Relaxed structures from a DFT study of EtOH adsorbed on bare Rh(111)

They can include metastable forms and reference structures, such as a clean host or a free molecule. Learned potentials proposed many of the starting structures, and made any amorphous part.

A slab (C2H6ORh64), relaxed in r2SCAN+rVV10 with the first 32 atoms held:
73
Lattice="10.7142 0 0 -5.3571 9.2788 0 0 0 27" pbc="T T F"
Rh 0 1.546 5
Rh 2.679 1.546 5
Rh 5.357 1.546 5
Rh 8.036 1.546 5
Rh -1.339 3.866 5
Rh 1.339 3.866 5
Rh 4.018 3.866 5
Rh 6.696 3.866 5
Rh -2.679 6.186 5
Rh 0 6.186 5
Rh 2.679 6.186 5
Rh 5.357 6.186 5
Rh -4.018 8.506 5
Rh -1.339 8.506 5
Rh 1.339 8.506 5
Rh 4.018 8.506 5
Rh 1.339 0.773 7.187
Rh 4.018 0.773 7.187
Rh 6.696 0.773 7.187
Rh 9.375 0.773 7.187
Rh 0 3.093 7.187
Rh 2.679 3.093 7.187
Rh 5.357 3.093 7.187
Rh 8.036 3.093 7.187
Rh -1.339 5.413 7.187
Rh 1.339 5.413 7.187
Rh 4.018 5.413 7.187
Rh 6.696 5.413 7.187
Rh -2.679 7.732 7.187
Rh 0 7.732 7.187
Rh 2.679 7.732 7.187
Rh 5.357 7.732 7.187
Rh 2.673 0.002 9.331
Rh 5.353 0 9.335
Rh 8.029 0.001 9.335
Rh 10.709 0.002 9.336
Rh 1.333 2.325 9.337
Rh 4.013 2.323 9.336
Rh 6.691 2.322 9.337
Rh 9.371 2.323 9.334
Rh -2.682 4.644 9.333
Rh 2.672 4.644 9.335
Rh 5.352 4.642 9.336
Rh 4.01 6.962 9.336
Rh 6.693 6.963 9.331
Rh -0.006 4.649 9.351
Rh -1.34 6.959 9.352
Rh 1.325 6.956 9.358
Rh -0.01 1.548 11.49
Rh 2.672 1.546 11.489
Rh 5.35 1.551 11.492
Rh 8.028 1.551 11.492
Rh -1.356 3.861 11.483
Rh 1.344 3.854 11.491
Rh 4.017 3.869 11.489
Rh 6.688 3.87 11.492
Rh -2.706 6.19 11.485
Rh 2.69 6.192 11.487
Rh 5.352 6.191 11.49
Rh -4.027 8.511 11.491
Rh -1.355 8.527 11.485
Rh 1.336 8.52 11.486
Rh 4.011 8.512 11.491
Rh 0.001 6.187 11.566
H 1.385 4.1 13.832
O -0.163 6.282 13.784
H -0.959 6.835 13.821
H -1.094 4.428 14.017
C -0.392 5.077 14.563
C 0.926 4.395 14.79
H 1.628 5.05 15.307
H 0.78 3.485 15.373
H -0.854 5.38 15.507

A slab (C2H6ORh64), relaxed in r2SCAN+rVV10 with the first 32 atoms held:
73
Lattice="10.7142 0 0 -5.3571 9.2788 0 0 0 27" pbc="T T F"
Rh 0 1.546 5
Rh 2.679 1.546 5
Rh 5.357 1.546 5
Rh 8.036 1.546 5
Rh -1.339 3.866 5
Rh 1.339 3.866 5
Rh 4.018 3.866 5
Rh 6.696 3.866 5
Rh -2.679 6.186 5
Rh 0 6.186 5
Rh 2.679 6.186 5
Rh 5.357 6.186 5
Rh -4.018 8.506 5
Rh -1.339 8.506 5
Rh 1.339 8.506 5
Rh 4.018 8.506 5
Rh 1.339 0.773 7.187
Rh 4.018 0.773 7.187
Rh 6.696 0.773 7.187
Rh 9.375 0.773 7.187
Rh 0 3.093 7.187
Rh 2.679 3.093 7.187
Rh 5.357 3.093 7.187
Rh 8.036 3.093 7.187
Rh -1.339 5.413 7.187
Rh 1.339 5.413 7.187
Rh 4.018 5.413 7.187
Rh 6.696 5.413 7.187
Rh -2.679 7.732 7.187
Rh 0 7.732 7.187
Rh 2.679 7.732 7.187
Rh 5.357 7.732 7.187
Rh 2.674 0.002 9.333
Rh 5.353 0.003 9.335
Rh 8.033 0 9.335
Rh 10.709 0 9.335
Rh 1.334 2.323 9.337
Rh 4.014 2.322 9.332
Rh 6.69 2.325 9.335
Rh 9.371 2.323 9.336
Rh -0.005 4.642 9.337
Rh 2.676 4.643 9.334
Rh 8.028 4.643 9.336
Rh -1.347 6.962 9.335
Rh 1.336 6.962 9.332
Rh 5.352 4.649 9.354
Rh 4.019 6.957 9.355
Rh 6.684 6.957 9.354
Rh -0.006 1.555 11.491
Rh 2.672 1.552 11.492
Rh 5.349 1.551 11.491
Rh 8.026 1.553 11.488
Rh -1.345 3.869 11.492
Rh 1.332 3.87 11.493
Rh 4.001 3.86 11.483
Rh 6.697 3.858 11.487
Rh -2.668 6.19 11.486
Rh -0.007 6.191 11.49
Rh 2.651 6.186 11.486
Rh -4.015 8.522 11.483
Rh -1.345 8.511 11.491
Rh 1.327 8.511 11.489
Rh 4.001 8.528 11.491
Rh 5.353 6.193 11.564
O 5.359 6.085 13.769
H 4.069 8.525 13.868
H 4.513 5.679 14.006
H -4.285 7.761 14.148
C 5.612 7.22 14.635
C 4.399 8.092 14.824
H 3.562 7.533 15.249
H 4.635 8.921 15.494
H 5.977 6.823 15.587

A slab (C2H6ORh64), relaxed in r2SCAN+rVV10 with the first 32 atoms held:
73
Lattice="10.7142 0 0 -5.3571 9.2788 0 0 0 27" pbc="T T F"
Rh 0 1.546 5
Rh 2.679 1.546 5
Rh 5.357 1.546 5
Rh 8.036 1.546 5
Rh -1.339 3.866 5
Rh 1.339 3.866 5
Rh 4.018 3.866 5
Rh 6.696 3.866 5
Rh -2.679 6.186 5
Rh 0 6.186 5
Rh 2.679 6.186 5
Rh 5.357 6.186 5
Rh -4.018 8.506 5
Rh -1.339 8.506 5
Rh 1.339 8.506 5
Rh 4.018 8.506 5
Rh 1.339 0.773 7.187
Rh 4.018 0.773 7.187
Rh 6.696 0.773 7.187
Rh 9.375 0.773 7.187
Rh 0 3.093 7.187
Rh 2.679 3.093 7.187
Rh 5.357 3.093 7.187
Rh 8.036 3.093 7.187
Rh -1.339 5.413 7.187
Rh 1.339 5.413 7.187
Rh 4.018 5.413 7.187
Rh 6.696 5.413 7.187
Rh -2.679 7.732 7.187
Rh 0 7.732 7.187
Rh 2.679 7.732 7.187
Rh 5.357 7.732 7.187
Rh 2.675 0 9.334
Rh 5.353 0 9.336
Rh 8.03 0.001 9.334
Rh 10.709 0.003 9.336
Rh -1.343 2.324 9.334
Rh 1.333 2.323 9.333
Rh 4.013 2.323 9.337
Rh 6.691 2.323 9.336
Rh -2.681 4.643 9.335
Rh 2.672 4.644 9.335
Rh 5.352 4.642 9.336
Rh 4.013 6.963 9.333
Rh 6.693 6.962 9.333
Rh -0.003 4.651 9.356
Rh -1.337 6.958 9.353
Rh 1.329 6.958 9.353
Rh -0.006 1.548 11.49
Rh 8.027 1.549 11.49
Rh 2.669 1.551 11.49
Rh 5.35 1.553 11.491
Rh -1.355 3.858 11.487
Rh 1.345 3.856 11.485
Rh 4.011 3.87 11.494
Rh 6.685 3.869 11.491
Rh -2.706 6.192 11.485
Rh 2.688 6.187 11.485
Rh 5.348 6.191 11.49
Rh -4.029 8.511 11.491
Rh -1.355 8.527 11.486
Rh 1.337 8.52 11.485
Rh 4.011 8.51 11.491
Rh -0.01 6.189 11.564
O 0.059 6.288 13.768
H -1.337 3.911 13.873
H 0.848 5.788 14.019
H -1.932 6.323 14.134
C -1.047 5.914 14.63
C -1.154 4.426 14.828
H -0.242 4.01 15.265
H -1.99 4.195 15.491
H -0.907 6.44 15.579

A slab (C2H6ORh64), relaxed in r2SCAN+rVV10 with the first 32 atoms held:
73
Lattice="10.7142 0 0 -5.3571 9.2788 0 0 0 27" pbc="T T F"
Rh 0 1.546 5
Rh 2.679 1.546 5
Rh 5.357 1.546 5
Rh 8.036 1.546 5
Rh -1.339 3.866 5
Rh 1.339 3.866 5
Rh 4.018 3.866 5
Rh 6.696 3.866 5
Rh -2.679 6.186 5
Rh 0 6.186 5
Rh 2.679 6.186 5
Rh 5.357 6.186 5
Rh -4.018 8.506 5
Rh -1.339 8.506 5
Rh 1.339 8.506 5
Rh 4.018 8.506 5
Rh 1.339 0.773 7.187
Rh 4.018 0.773 7.187
Rh 6.696 0.773 7.187
Rh 9.375 0.773 7.187
Rh 0 3.093 7.187
Rh 2.679 3.093 7.187
Rh 5.357 3.093 7.187
Rh 8.036 3.093 7.187
Rh -1.339 5.413 7.187
Rh 1.339 5.413 7.187
Rh 4.018 5.413 7.187
Rh 6.696 5.413 7.187
Rh -2.679 7.732 7.187
Rh 0 7.732 7.187
Rh 2.679 7.732 7.187
Rh 5.357 7.732 7.187
Rh -0.002 0.002 9.334
Rh 8.029 0.004 9.333
Rh 1.337 2.32 9.334
Rh 4.013 2.32 9.335
Rh 6.692 2.322 9.332
Rh 9.37 2.322 9.335
Rh -0.006 4.645 9.336
Rh 2.674 4.643 9.337
Rh 5.352 4.642 9.337
Rh 8.032 4.643 9.333
Rh 1.332 6.963 9.335
Rh 4.013 6.962 9.336
Rh 6.693 6.963 9.334
Rh 5.347 -0.001 9.354
Rh -1.345 6.97 9.354
Rh -2.676 9.277 9.356
Rh -0.011 1.553 11.49
Rh 2.664 1.566 11.487
Rh 5.356 1.563 11.483
Rh 8.028 1.552 11.492
Rh -1.349 3.867 11.49
Rh 1.332 3.869 11.489
Rh 4.011 3.871 11.492
Rh 6.688 3.87 11.492
Rh -2.696 6.178 11.482
Rh 0.003 6.177 11.49
Rh 2.675 6.189 11.491
Rh 5.348 6.189 11.491
Rh -4.045 8.508 11.486
Rh 1.35 8.512 11.487
Rh 4.008 8.511 11.49
Rh -1.35 8.508 11.563
O -1.388 8.633 13.767
H -0.045 6.223 13.868
H -0.554 9.06 14.011
H -2.423 6.934 14.145
C -1.619 7.492 14.633
C -0.388 6.646 14.825
H 0.435 7.222 15.254
H -0.609 5.81 15.492
H -1.994 7.881 15.584

A slab (C2H6ORh64), relaxed in rev-vdW-DF2 with the first 32 atoms held:
73
Lattice="10.7806 0 0 -5.3903 9.3363 0 0 0 27.1674" pbc="T T F"
Rh 0 1.556 5.031
Rh 2.696 1.556 5.031
Rh 5.39 1.556 5.031
Rh 8.086 1.556 5.031
Rh -1.347 3.89 5.031
Rh 1.347 3.89 5.031
Rh 4.043 3.89 5.031
Rh 6.737 3.89 5.031
Rh -2.696 6.224 5.031
Rh 0 6.224 5.031
Rh 2.696 6.224 5.031
Rh 5.39 6.224 5.031
Rh -4.043 8.559 5.031
Rh -1.347 8.559 5.031
Rh 1.347 8.559 5.031
Rh 4.043 8.559 5.031
Rh 1.347 0.778 7.232
Rh 4.043 0.778 7.232
Rh 6.737 0.778 7.232
Rh 9.433 0.778 7.232
Rh 0 3.112 7.232
Rh 2.696 3.112 7.232
Rh 5.39 3.112 7.232
Rh 8.086 3.112 7.232
Rh -1.347 5.447 7.232
Rh 1.347 5.447 7.232
Rh 4.043 5.447 7.232
Rh 6.738 5.447 7.232
Rh -2.696 7.78 7.232
Rh 0 7.78 7.232
Rh 2.696 7.78 7.232
Rh 5.39 7.78 7.232
Rh 2.688 0.003 9.391
Rh 5.385 0.001 9.395
Rh 8.078 0.002 9.395
Rh 10.775 0.003 9.396
Rh 1.341 2.34 9.396
Rh 4.037 2.338 9.396
Rh 6.731 2.338 9.397
Rh 9.428 2.338 9.393
Rh -0.007 4.679 9.412
Rh 2.688 4.673 9.395
Rh 5.384 4.672 9.396
Rh 8.081 4.673 9.394
Rh -1.349 7.003 9.412
Rh 1.333 7 9.417
Rh 4.034 7.006 9.396
Rh 6.733 7.006 9.392
Rh -0.01 1.559 11.562
Rh 2.688 1.557 11.561
Rh 5.383 1.562 11.564
Rh 8.078 1.562 11.563
Rh -1.364 3.886 11.554
Rh 1.353 3.879 11.561
Rh 4.04 3.893 11.562
Rh 6.73 3.894 11.564
Rh -2.722 6.229 11.557
Rh 0.002 6.225 11.635
Rh 2.706 6.23 11.558
Rh 5.384 6.23 11.562
Rh -4.053 8.565 11.564
Rh -1.364 8.58 11.557
Rh 1.344 8.573 11.557
Rh 4.036 8.565 11.563
O -0.164 6.362 13.877
H -0.972 6.918 13.891
H 1.386 4.165 13.988
H -1.101 4.503 14.158
C -0.396 5.17 14.692
C 0.926 4.493 14.942
H 1.633 5.168 15.445
H 0.777 3.596 15.56
H -0.865 5.503 15.632

A slab (C2H6ORh64), relaxed in vdW-DF2 with the first 32 atoms held:
73
Lattice="11.1738 0 0 -5.5869 9.6768 0 0 0 28.1583" pbc="T T F"
Rh 0 1.612 5.215
Rh 2.794 1.612 5.215
Rh 5.587 1.612 5.215
Rh 8.381 1.612 5.215
Rh -1.396 4.032 5.215
Rh 1.396 4.032 5.215
Rh 4.19 4.032 5.215
Rh 6.983 4.032 5.215
Rh -2.794 6.451 5.215
Rh 0 6.451 5.215
Rh 2.794 6.451 5.215
Rh 5.587 6.451 5.215
Rh -4.19 8.871 5.215
Rh -1.396 8.871 5.215
Rh 1.396 8.871 5.215
Rh 4.19 8.871 5.215
Rh 1.396 0.806 7.495
Rh 4.19 0.806 7.495
Rh 6.983 0.806 7.495
Rh 9.777 0.806 7.495
Rh 0 3.226 7.495
Rh 2.794 3.226 7.495
Rh 5.587 3.226 7.495
Rh 8.381 3.226 7.495
Rh -1.396 5.645 7.495
Rh 1.396 5.645 7.495
Rh 4.19 5.645 7.495
Rh 6.983 5.645 7.495
Rh -2.794 8.064 7.495
Rh 0 8.064 7.495
Rh 2.794 8.064 7.495
Rh 5.587 8.064 7.495
Rh 2.787 0.002 9.729
Rh 5.582 0 9.733
Rh 8.374 0.001 9.733
Rh 11.168 0.003 9.734
Rh 1.39 2.425 9.733
Rh 4.185 2.422 9.735
Rh 6.978 2.423 9.736
Rh 9.773 2.423 9.731
Rh -2.797 4.843 9.732
Rh 2.786 4.843 9.733
Rh 5.581 4.842 9.735
Rh 4.182 7.261 9.734
Rh 6.98 7.261 9.731
Rh -0.006 4.852 9.755
Rh -1.396 7.258 9.755
Rh 1.381 7.255 9.758
Rh -0.009 1.615 11.983
Rh 2.786 1.614 11.982
Rh 5.579 1.619 11.985
Rh 8.373 1.618 11.985
Rh -1.414 4.024 11.972
Rh 1.403 4.018 11.976
Rh 4.188 4.035 11.982
Rh 6.975 4.036 11.985
Rh -2.823 6.455 11.977
Rh 2.807 6.457 11.978
Rh 5.581 6.457 11.983
Rh -4.2 8.877 11.983
Rh -1.415 8.895 11.977
Rh 1.395 8.888 11.976
Rh 4.184 8.877 11.983
Rh 0 6.451 12.067
O -0.111 6.622 14.438
H -0.87 7.23 14.501
H 1.391 4.382 14.657
H -1.086 4.795 14.838
C -0.365 5.457 15.328
C 0.957 4.756 15.59
H 1.673 5.434 16.057
H 0.794 3.901 16.25
H -0.803 5.845 16.25
